Relaxed surfaces of SnTa3 (Pm-3n)

Miller indices refer to the conventional cell with roughly a = 5.2 Å. A slab's termination, or an adsorbate's site, needn't be the most stable one. Unless it was free, the lattice is the bulk crystal's, which may come from another functional.

A (211) slab (10 Sn and 30 Ta atoms), relaxed in PBEsol:
40
Lattice="7.4387 0 0 0 9.1105 0 0 0 24.5632" pbc="T T F"
Ta 1.09 2.523 7.733
Ta 6.349 7.079 7.733
Sn 3.783 1.384 7.886
Sn 3.656 5.939 7.886
Ta 5.823 3.49 8.053
Ta 1.616 8.045 8.053
Ta 6.727 0.749 8.645
Ta 0.711 5.304 8.645
Ta 2.736 3.764 9.62
Ta 4.703 8.319 9.62
Ta 1.849 0.706 10.038
Ta 5.59 5.262 10.038
Sn 0.024 2.999 10.31
Sn 7.415 7.555 10.31
Ta 4.685 2.306 10.626
Ta 2.754 6.861 10.626
Ta 6.462 0.712 11.727
Ta 0.977 5.268 11.727
Sn 3.719 0 12.282
Ta 1.972 2.278 12.282
Sn 3.719 4.555 12.282
Ta 5.466 6.833 12.282
Ta 6.462 3.843 12.836
Ta 0.977 8.398 12.836
Ta 4.685 2.25 13.937
Ta 2.754 6.805 13.937
Sn 0.024 1.556 14.253
Sn 7.415 6.111 14.253
Ta 1.849 3.849 14.525
Ta 5.59 8.404 14.525
Ta 2.736 0.791 14.943
Ta 4.703 5.346 14.943
Ta 6.727 3.806 15.918
Ta 0.711 8.362 15.918
Ta 5.823 1.065 16.51
Ta 1.616 5.621 16.51
Sn 3.783 3.172 16.678
Sn 3.656 7.727 16.678
Ta 1.09 2.032 16.83
Ta 6.349 6.587 16.83

A (310) slab (28 Sn and 84 Ta atoms), relaxed in PBEsol:
112
Lattice="10.5199 0 0 0 16.6335 0 0 0 26.5434" pbc="T T F"
Sn 2.64 8.249 7.398
Sn 0.014 16.533 7.465
Ta 7.891 8.407 7.877
Ta 10.471 7.299 8.149
Ta 2.65 11.009 8.076
Ta 5.323 7.285 8.153
Ta 3.855 13.968 8.548
Ta 1.349 14.116 8.522
Ta 9.183 14.183 8.55
Ta 6.556 14.126 8.585
Ta 2.668 0.089 8.698
Ta 7.879 0.156 8.686
Sn 2.639 3.224 8.787
Sn 7.887 3.293 8.838
Ta 0.034 4.694 8.841
Ta 5.24 4.677 8.852
Sn 10.478 11.574 9.049
Sn 5.333 11.521 9.068
Ta 2.622 6.137 9.343
Ta 7.887 6.208 9.399
Ta 10.503 2.062 9.49
Ta 5.275 2.107 9.554
Ta 1.325 9.143 9.952
Ta 3.931 9.132 9.967
Ta 6.585 9.098 10.122
Ta 9.192 9.121 10.108
Ta 7.905 12.088 10.231
Ta 5.25 16.2 10.186
Ta 2.632 12.057 10.397
Ta 0.022 16.196 10.382
Sn 5.271 6.62 10.886
Sn 10.495 6.641 10.876
Sn 2.63 14.94 10.938
Sn 7.887 14.995 10.913
Ta 2.601 1.235 11.077
Ta 7.913 1.263 11.066
Ta 5.299 13.686 11.205
Ta 10.465 13.674 11.228
Ta 1.301 4.115 11.435
Ta 3.949 4.095 11.463
Ta 6.581 4.089 11.518
Ta 9.199 4.11 11.528
Ta 2.622 7.101 11.941
Ta 7.887 7.148 12.047
Ta 0.023 11.235 12.107
Ta 5.212 11.229 12.094
Sn 5.248 1.6 12.392
Sn 0.008 1.658 12.415
Sn 2.618 9.949 12.516
Sn 7.877 10.048 12.596
Ta 10.486 8.737 12.848
Ta 5.273 8.734 12.854
Ta 7.892 12.902 12.893
Ta 2.623 12.807 12.964
Ta 1.306 15.831 13.266
Ta 3.949 15.792 13.28
Ta 6.566 15.772 13.277
Ta 9.209 15.812 13.263
Ta 7.883 2.164 13.579
Ta 2.632 2.068 13.65
Ta 0.013 6.237 13.689
Ta 5.226 6.233 13.695
Sn 2.617 4.922 13.947
Sn 7.878 5.021 14.028
Sn 5.268 13.312 14.128
Sn 10.508 13.371 14.152
Ta 5.283 3.735 14.436
Ta 10.472 3.741 14.449
Ta 2.627 7.823 14.496
Ta 7.882 7.869 14.602
Ta 1.321 10.882 15.025
Ta 3.939 10.86 15.016
Ta 6.561 10.855 15.109
Ta 9.209 10.875 15.081
Ta 0.039 1.284 15.339
Ta 5.205 1.296 15.315
Ta 2.653 13.708 15.477
Ta 7.861 13.736 15.466
Sn 7.89 0.03 15.605
Sn 2.627 16.608 15.63
Sn 5.235 8.329 15.667
Sn 0.011 8.35 15.657
Ta 7.892 2.913 16.147
Ta 5.282 15.407 16.161
Ta 2.645 2.882 16.313
Ta 3.932 5.849 16.435
Ta 1.325 5.872 16.422
Ta 10.51 15.403 16.357
Ta 6.585 5.827 16.592
Ta 9.191 5.838 16.576
Ta 0.015 12.863 16.99
Ta 2.627 8.762 17.144
Ta 5.243 12.908 17.054
Ta 7.882 8.833 17.2
Sn 0.073 3.449 17.476
Sn 5.218 3.396 17.494
Ta 5.294 10.276 17.703
Ta 10.5 10.293 17.692
Sn 2.627 11.677 17.706
Sn 7.899 11.746 17.756
Ta 7.928 14.881 17.845
Ta 2.619 14.814 17.857
Ta 1.296 0.844 17.959
Ta 3.923 0.787 17.994
Ta 6.609 0.854 18.022
Ta 9.115 1.002 17.996
Ta 0.063 7.685 18.39
Ta 5.211 7.671 18.394
Ta 7.91 3.961 18.468
Ta 2.631 6.563 18.666
Sn 7.9 6.721 19.146
Sn 5.274 15.071 19.079

A (210) slab (20 Sn and 60 Ta atoms), relaxed in PBEsol:
80
Lattice="5.26 0 0 0 23.5233 0 0 0 26.6617" pbc="T T F"
Sn 0 23.386 7.477
Sn 2.63 15.17 8.314
Ta 0 16.554 8.339
Sn 2.63 3.407 8.383
Ta 0 4.813 8.364
Ta 2.63 0.272 8.605
Ta 2.63 12.077 8.675
Ta 2.63 18.123 8.739
Ta 2.63 6.35 8.751
Ta 1.375 9.443 8.841
Ta 3.885 9.443 8.841
Ta 1.362 21.165 8.827
Ta 3.898 21.165 8.827
Ta 0 2.323 9.172
Ta 0 14.189 9.282
Sn 0 7.118 9.895
Sn 0 18.831 9.906
Ta 0 11.684 10.144
Ta 0 23.518 10.41
Ta 2.63 1.732 10.871
Ta 1.32 4.684 10.895
Ta 3.94 4.684 10.895
Ta 2.63 13.512 10.852
Ta 1.312 16.394 10.905
Ta 3.948 16.394 10.905
Ta 2.63 7.692 10.979
Ta 2.63 19.427 10.993
Sn 2.63 10.622 11.117
Sn 2.63 22.348 11.097
Ta 0 9.426 11.635
Ta 0 21.151 11.619
Sn 0 2.364 12.103
Sn 0 14.025 12.127
Ta 0 7.066 12.805
Ta 0 18.836 12.829
Ta 2.63 14.732 13.235
Ta 1.309 0.037 13.293
Ta 3.951 0.037 13.293
Ta 2.63 2.963 13.253
Sn 2.63 5.881 13.331
Sn 2.63 17.642 13.331
Ta 2.63 8.799 13.409
Ta 1.309 11.725 13.369
Ta 3.951 11.725 13.369
Ta 2.63 20.553 13.427
Ta 0 16.449 13.832
Ta 0 4.696 13.856
Sn 0 21.26 14.535
Sn 0 9.398 14.559
Ta 0 2.335 15.027
Ta 0 14.134 15.043
Sn 2.63 1.139 15.545
Sn 2.63 12.937 15.565
Ta 2.63 4.07 15.682
Ta 2.63 15.858 15.669
Ta 1.32 7.078 15.767
Ta 3.94 7.078 15.767
Ta 2.63 10.03 15.79
Ta 1.312 18.891 15.756
Ta 3.948 18.891 15.756
Ta 2.63 21.773 15.809
Ta 0 11.767 16.252
Ta 0 0.078 16.518
Sn 0 4.644 16.767
Sn 0 16.454 16.756
Ta 0 21.096 17.379
Ta 0 9.439 17.49
Ta 1.375 2.319 17.821
Ta 3.885 2.319 17.821
Ta 1.362 14.12 17.834
Ta 3.898 14.12 17.834
Ta 2.63 5.412 17.91
Ta 2.63 17.162 17.922
Ta 2.63 23.208 17.986
Ta 2.63 11.489 18.057
Ta 0 6.948 18.298
Sn 2.63 8.355 18.279
Ta 0 18.731 18.322
Sn 2.63 20.115 18.348
Sn 0 11.899 19.184

A (311) slab (28 Sn and 84 Ta atoms), relaxed in PBEsol with the first 42 atoms held:
112
Lattice="12.8842 0 0 -4.2947 14.2441 0 0 0 26.0016" pbc="T T F"
Sn 2.147 0.647 11.018
Sn 0 7.769 11.018
Ta 0.537 3.075 11.415
Ta 3.758 3.075 11.415
Ta 6.442 4.856 11.415
Ta -1.611 10.197 11.415
Ta 1.611 10.197 11.415
Ta 4.295 11.978 11.415
Sn 6.442 1.942 11.811
Sn 4.295 9.064 11.811
Ta 9.126 0.809 12.208
Ta 12.347 0.809 12.208
Ta 4.295 6.151 12.208
Ta 6.979 7.931 12.208
Ta 10.2 7.931 12.208
Ta 2.147 13.273 12.208
Sn 10.737 3.237 12.604
Sn 8.589 10.359 12.604
Ta 4.295 0.324 13.001
Ta -0.537 5.665 13.001
Ta 9.126 5.665 13.001
Ta 2.147 7.446 13.001
Ta -2.684 12.787 13.001
Ta 6.979 12.787 13.001
Sn 2.147 4.532 13.397
Sn 0 11.654 13.397
Ta 2.147 1.619 13.794
Ta 4.832 3.399 13.794
Ta 8.053 3.399 13.794
Ta 0 8.741 13.794
Ta 2.684 10.521 13.794
Ta 5.905 10.521 13.794
Sn 6.442 5.827 14.19
Sn 4.295 12.949 14.19
Ta 6.979 1.133 14.587
Ta 10.2 1.133 14.587
Ta 0 2.914 14.587
Ta 4.832 8.255 14.587
Ta 8.053 8.255 14.587
Ta -2.147 10.036 14.587
Sn 0 0 14.983
Sn -2.147 7.122 14.983
Ta 4.158 7.809 7.71
Sn 6.313 9.787 7.658
Ta 10.383 0.419 7.792
Sn 8.481 2.674 7.754
Ta 8.221 7.524 7.794
Ta 9.901 5.199 8.232
Ta 7.768 12.275 8.252
Ta 4.932 12.345 8.415
Sn 0.017 3.747 8.519
Ta 7.041 5.168 8.483
Ta 0.311 6.641 8.493
Sn -2.049 10.87 8.526
Ta -1.846 13.81 8.489
Ta 2.648 2.442 8.981
Ta 0.64 9.526 8.953
Ta 0.084 0.773 9.094
Ta 5.892 2.812 9.15
Ta -2.054 7.891 9.083
Ta 3.79 10.001 9.183
Sn 4.199 5.174 9.271
Sn 2.076 12.344 9.288
Ta 8.055 0.494 9.648
Ta 5.915 7.612 9.676
Ta 10.75 2.221 9.844
Ta 8.646 9.359 9.812
Ta 4.792 0.568 9.918
Ta 2.67 7.651 9.911
Sn 8.615 6.505 10.381
Sn 6.455 13.617 10.379
Ta -1.594 5.33 10.494
Ta -3.702 12.458 10.476
Ta 8.6 3.614 10.604
Ta 6.453 10.718 10.553
Ta -0.528 12.482 10.649
Ta 1.607 5.309 10.651
Ta 10.748 4.189 15.345
Ta 3.73 6.022 15.446
Ta 8.581 11.334 15.366
Ta 1.573 13.142 15.404
Ta 0.515 5.973 15.504
Ta -1.636 13.08 15.526
Sn 4.258 1.3 15.619
Sn 2.124 8.435 15.624
Ta 8.578 5.555 16.104
Ta 6.431 12.715 16.076
Ta 2.67 3.678 16.186
Ta 0.534 10.792 16.162
Ta 5.891 3.723 16.322
Ta 3.749 10.852 16.354
Sn 8.669 2.635 16.728
Sn 6.476 9.787 16.716
Ta 6.355 6.882 16.826
Ta 4.27 13.974 16.849
Ta 1.649 1.251 16.913
Ta -0.502 8.359 16.913
Ta 11.474 1.203 17.028
Ta 9.25 8.279 17.029
Ta 6.305 1.059 17.521
Sn 0.039 3.765 17.485
Ta -1.802 6.029 17.515
Sn -2.126 10.853 17.476
Ta -3.934 13.171 17.507
Ta 4.104 8.209 17.578
Ta 1.755 6.592 17.754
Ta -0.368 13.744 17.765
Ta 4.027 2.381 18.202
Ta 1.85 9.497 18.214
Ta 7.233 4.828 18.298
Sn 4.351 5.321 18.339
Sn 2.201 12.426 18.256

A (100) slab (12 Sn and 36 Ta atoms), relaxed in PBEsol:
48
Lattice="7.4387 0 0 0 7.4387 0 0 0 30.6799" pbc="T T F"
Ta 1.86 1.86 7.642
Sn 3.809 3.809 8.519
Sn 7.349 7.349 8.519
Ta 4.555 0.994 8.953
Ta 6.603 2.725 8.953
Ta 0.994 4.555 8.953
Ta 2.725 6.603 8.953
Ta 5.579 5.579 9.921
Ta 1.86 1.86 10.105
Ta 6.499 0.927 11.343
Ta 4.659 2.793 11.343
Ta 2.793 4.659 11.343
Ta 0.927 6.499 11.343
Sn 7.42 3.738 11.494
Sn 3.738 7.42 11.494
Ta 1.86 1.86 12.739
Ta 5.579 5.579 12.675
Ta 4.653 0.929 14.046
Ta 6.505 2.791 14.046
Sn 3.723 3.723 13.989
Ta 0.929 4.653 14.046
Ta 2.791 6.505 14.046
Sn 7.436 7.436 13.989
Ta 5.579 5.579 15.32
Ta 1.86 1.86 15.359
Ta 6.51 0.934 16.634
Ta 4.648 2.786 16.634
Ta 2.786 4.648 16.634
Ta 0.934 6.51 16.634
Sn 3.716 0.003 16.691
Sn 0.003 3.716 16.691
Ta 5.579 5.579 17.94
Ta 1.86 1.86 18.005
Sn 0.018 0.018 19.186
Sn 3.701 3.701 19.186
Ta 4.646 0.94 19.337
Ta 6.512 2.78 19.337
Ta 0.94 4.646 19.337
Ta 2.78 6.512 19.337
Ta 5.579 5.579 20.575
Ta 1.86 1.86 20.759
Ta 6.445 0.836 21.726
Ta 4.713 2.883 21.726
Ta 2.883 4.713 21.726
Ta 0.836 6.445 21.726
Sn 3.63 0.09 22.161
Sn 0.09 3.63 22.161
Ta 5.579 5.579 23.038

A (210) slab (10 Sn and 30 Ta atoms), relaxed in PBEsol with the first 16 atoms held:
40
Lattice="5.26 0 0 0 11.7617 0 0 0 26.0736" pbc="T T F"
Ta 0 4.705 10.978
Sn 0 9.409 11.567
Ta 0 2.352 12.155
Sn 2.63 1.176 12.743
Ta 2.63 4.117 12.743
Ta 1.315 7.057 12.743
Ta 3.945 7.057 12.743
Ta 2.63 9.997 12.743
Ta 0 0 13.331
Sn 0 4.705 13.919
Ta 0 9.409 14.507
Ta 1.315 2.352 15.095
Ta 3.945 2.352 15.095
Ta 2.63 5.293 15.095
Sn 2.63 8.233 15.095
Ta 2.63 11.174 15.095
Ta 0 0.086 7.731
Sn 2.63 10.461 7.732
Ta 2.63 1.627 8.138
Ta 2.63 7.41 8.095
Ta 1.375 4.767 8.227
Ta 3.885 4.767 8.227
Ta 0 9.503 8.718
Sn 0 2.4 9.242
Ta 0 7.01 9.574
Ta 2.63 2.999 10.338
Ta 2.63 8.829 10.304
Ta 1.311 11.735 10.308
Ta 3.949 11.735 10.308
Sn 2.63 5.938 10.504
Ta 0 7.036 15.662
Sn 0 11.712 16.228
Ta 0 4.711 16.843
Ta 1.356 9.384 17.324
Ta 3.904 9.384 17.324
Ta 2.63 0.693 17.358
Ta 2.63 6.704 17.457
Sn 2.63 3.621 17.605
Ta 0 2.264 17.701
Sn 0 7.122 18.595
